Relaxed structures: Sc2Se2Te

Biaxial strain was applied to Sc2Se2Te in the (001) plane. Positive strain is tensile. Indices refer to the conventional cell of the ordered crystal (Immm). The atoms and the rest of the lattice relaxed, so that the only stress is the imposed one.

Sc2Se2Te (Immm), relaxed in LDA (VASP):
{"group": "Immm", "cell": {"a": 3.882, "b": 5.27, "c": 12.248}, "sites": [["Sc", "4i", 0, 0, 0.1704], ["Se", "4j", 0, 0.5, 0.1817], ["Te", "2b", 0, 0.5, 0.5]]}

Sc2Se2Te (Immm), relaxed in SCAN+rVV10 (VASP):
{"group": "Immm", "cell": {"a": 3.97, "b": 5.354, "c": 12.579}, "sites": [["Sc", "4i", 0, 0, 0.1681], ["Se", "4j", 0, 0.5, 0.187], ["Te", "2b", 0, 0.5, 0.5]]}

Sc2Se2Te (Immm), -1% biaxial strain in the (001) plane, relaxed in HSE06 (our DFT code):
{"group": "Immm", "cell": {"a": 3.93, "b": 5.312, "c": 12.764}, "sites": [["Sc", "4i", 0, 0, 0.1667], ["Se", "4j", 0, 0.5, 0.1896], ["Te", "2b", 0, 0.5, 0.5]]}

Sc2Se2Te (Immm), -1% biaxial strain in the (001) plane, relaxed in PBEsol (our DFT code):
{"group": "Immm", "cell": {"a": 3.877, "b": 5.265, "c": 12.487}, "sites": [["Sc", "4i", 0, 0, 0.1695], ["Se", "4j", 0, 0.5, 0.1832], ["Te", "2b", 0, 0.5, 0.5]]}

Sc2Se2Te (Immm), -1% biaxial strain in the (001) plane, relaxed in r2SCAN (our DFT code):
{"group": "Immm", "cell": {"a": 3.942, "b": 5.316, "c": 12.751}, "sites": [["Sc", "4i", 0, 0, 0.1672], ["Se", "4j", 0, 0.5, 0.1888], ["Te", "2b", 0, 0.5, 0.5]]}

Sc2Se2Te (Immm), -1% biaxial strain in the (001) plane, relaxed in LDA (VASP):
{"group": "Immm", "cell": {"a": 3.843, "b": 5.217, "c": 12.344}, "sites": [["Sc", "4i", 0, 0, 0.1699], ["Se", "4j", 0, 0.5, 0.1818], ["Te", "2b", 0, 0.5, 0.5]]}

Sc2Se2Te (Immm), -1% biaxial strain in the (001) plane, relaxed in SCAN+rVV10 (VASP):
{"group": "Immm", "cell": {"a": 3.93, "b": 5.301, "c": 12.687}, "sites": [["Sc", "4i", 0, 0, 0.1672], ["Se", "4j", 0, 0.5, 0.1875], ["Te", "2b", 0, 0.5, 0.5]]}

Sc2Se2Te (Immm), -0.5% biaxial strain in the (001) plane, relaxed in HSE06 (our DFT code):
{"group": "Immm", "cell": {"a": 3.95, "b": 5.339, "c": 12.714}, "sites": [["Sc", "4i", 0, 0, 0.167], ["Se", "4j", 0, 0.5, 0.1895], ["Te", "2b", 0, 0.5, 0.5]]}

Sc2Se2Te (Immm), -0.5% biaxial strain in the (001) plane, relaxed in PBEsol (our DFT code):
{"group": "Immm", "cell": {"a": 3.897, "b": 5.292, "c": 12.439}, "sites": [["Sc", "4i", 0, 0, 0.1697], ["Se", "4j", 0, 0.5, 0.1832], ["Te", "2b", 0, 0.5, 0.5]]}

Sc2Se2Te (Immm), -0.5% biaxial strain in the (001) plane, relaxed in r2SCAN (our DFT code):
{"group": "Immm", "cell": {"a": 3.961, "b": 5.343, "c": 12.701}, "sites": [["Sc", "4i", 0, 0, 0.1675], ["Se", "4j", 0, 0.5, 0.1886], ["Te", "2b", 0, 0.5, 0.5]]}

Sc2Se2Te (Immm), -0.5% biaxial strain in the (001) plane, relaxed in LDA (VASP):
{"group": "Immm", "cell": {"a": 3.862, "b": 5.243, "c": 12.295}, "sites": [["Sc", "4i", 0, 0, 0.1702], ["Se", "4j", 0, 0.5, 0.1817], ["Te", "2b", 0, 0.5, 0.5]]}

Sc2Se2Te (Immm), -0.5% biaxial strain in the (001) plane, relaxed in SCAN+rVV10 (VASP):
{"group": "Immm", "cell": {"a": 3.95, "b": 5.327, "c": 12.636}, "sites": [["Sc", "4i", 0, 0, 0.1676], ["Se", "4j", 0, 0.5, 0.1873], ["Te", "2b", 0, 0.5, 0.5]]}

Sc2Se2Te (Immm), +0.5% biaxial strain in the (001) plane, relaxed in HSE06 (our DFT code):
{"group": "Immm", "cell": {"a": 3.99, "b": 5.393, "c": 12.616}, "sites": [["Sc", "4i", 0, 0, 0.1676], ["Se", "4j", 0, 0.5, 0.1892], ["Te", "2b", 0, 0.5, 0.5]]}

Sc2Se2Te (Immm), +0.5% biaxial strain in the (001) plane, relaxed in PBEsol (our DFT code):
{"group": "Immm", "cell": {"a": 3.936, "b": 5.345, "c": 12.344}, "sites": [["Sc", "4i", 0, 0, 0.1702], ["Se", "4j", 0, 0.5, 0.1831], ["Te", "2b", 0, 0.5, 0.5]]}

Sc2Se2Te (Immm), +0.5% biaxial strain in the (001) plane, relaxed in r2SCAN (our DFT code):
{"group": "Immm", "cell": {"a": 4.001, "b": 5.396, "c": 12.605}, "sites": [["Sc", "4i", 0, 0, 0.1681], ["Se", "4j", 0, 0.5, 0.1884], ["Te", "2b", 0, 0.5, 0.5]]}

Sc2Se2Te (Immm), +0.5% biaxial strain in the (001) plane, relaxed in LDA (VASP):
{"group": "Immm", "cell": {"a": 3.901, "b": 5.296, "c": 12.2}, "sites": [["Sc", "4i", 0, 0, 0.1706], ["Se", "4j", 0, 0.5, 0.1816], ["Te", "2b", 0, 0.5, 0.5]]}

Sc2Se2Te (Immm), +0.5% biaxial strain in the (001) plane, relaxed in SCAN+rVV10 (VASP):
{"group": "Immm", "cell": {"a": 3.99, "b": 5.381, "c": 12.538}, "sites": [["Sc", "4i", 0, 0, 0.1682], ["Se", "4j", 0, 0.5, 0.1871], ["Te", "2b", 0, 0.5, 0.5]]}

Sc2Se2Te (Immm), +1% biaxial strain in the (001) plane, relaxed in HSE06 (our DFT code):
{"group": "Immm", "cell": {"a": 4.01, "b": 5.42, "c": 12.569}, "sites": [["Sc", "4i", 0, 0, 0.1679], ["Se", "4j", 0, 0.5, 0.1891], ["Te", "2b", 0, 0.5, 0.5]]}

Sc2Se2Te (Immm), +1% biaxial strain in the (001) plane, relaxed in PBEsol (our DFT code):
{"group": "Immm", "cell": {"a": 3.955, "b": 5.372, "c": 12.298}, "sites": [["Sc", "4i", 0, 0, 0.1704], ["Se", "4j", 0, 0.5, 0.1831], ["Te", "2b", 0, 0.5, 0.5]]}

Sc2Se2Te (Immm), +1% biaxial strain in the (001) plane, relaxed in r2SCAN (our DFT code):
{"group": "Immm", "cell": {"a": 4.021, "b": 5.423, "c": 12.557}, "sites": [["Sc", "4i", 0, 0, 0.1684], ["Se", "4j", 0, 0.5, 0.1883], ["Te", "2b", 0, 0.5, 0.5]]}

Sc2Se2Te (Immm), +1% biaxial strain in the (001) plane, relaxed in LDA (VASP):
{"group": "Immm", "cell": {"a": 3.921, "b": 5.323, "c": 12.152}, "sites": [["Sc", "4i", 0, 0, 0.1708], ["Se", "4j", 0, 0.5, 0.1816], ["Te", "2b", 0, 0.5, 0.5]]}

Sc2Se2Te (Immm), +1% biaxial strain in the (001) plane, relaxed in SCAN+rVV10 (VASP):
{"group": "Immm", "cell": {"a": 4.01, "b": 5.408, "c": 12.496}, "sites": [["Sc", "4i", 0, 0, 0.1683], ["Se", "4j", 0, 0.5, 0.1871], ["Te", "2b", 0, 0.5, 0.5]]}

Sc2Se2Te (Immm), +1% biaxial strain in the (001) plane, other dimensions held, relaxed in HSE06 (our DFT code):
{"group": "Immm", "cell": {"a": 4.01, "b": 5.42, "c": 12.664}, "sites": [["Sc", "4i", 0, 0, 0.1674], ["Se", "4j", 0, 0.5, 0.1905], ["Te", "2b", 0, 0.5, 0.5]]}

Sc2Se2Te (Immm), +1% biaxial strain in the (001) plane, other dimensions held, relaxed in PBEsol (our DFT code):
{"group": "Immm", "cell": {"a": 3.955, "b": 5.372, "c": 12.391}, "sites": [["Sc", "4i", 0, 0, 0.1698], ["Se", "4j", 0, 0.5, 0.1845], ["Te", "2b", 0, 0.5, 0.5]]}

Sc2Se2Te (Immm), +1% biaxial strain in the (001) plane, other dimensions held, relaxed in r2SCAN (our DFT code):
{"group": "Immm", "cell": {"a": 4.021, "b": 5.423, "c": 12.653}, "sites": [["Sc", "4i", 0, 0, 0.1679], ["Se", "4j", 0, 0.5, 0.1896], ["Te", "2b", 0, 0.5, 0.5]]}

Sc2Se2Te (Immm), +1% biaxial strain in the (001) plane, other dimensions held, relaxed in LDA (VASP):
{"group": "Immm", "cell": {"a": 3.921, "b": 5.323, "c": 12.248}, "sites": [["Sc", "4i", 0, 0, 0.1702], ["Se", "4j", 0, 0.5, 0.183], ["Te", "2b", 0, 0.5, 0.5]]}

Sc2Se2Te (Immm), +1% biaxial strain in the (001) plane, other dimensions held, relaxed in SCAN+rVV10 (VASP):
{"group": "Immm", "cell": {"a": 4.01, "b": 5.408, "c": 12.581}, "sites": [["Sc", "4i", 0, 0, 0.1681], ["Se", "4j", 0, 0.5, 0.1881], ["Te", "2b", 0, 0.5, 0.5]]}
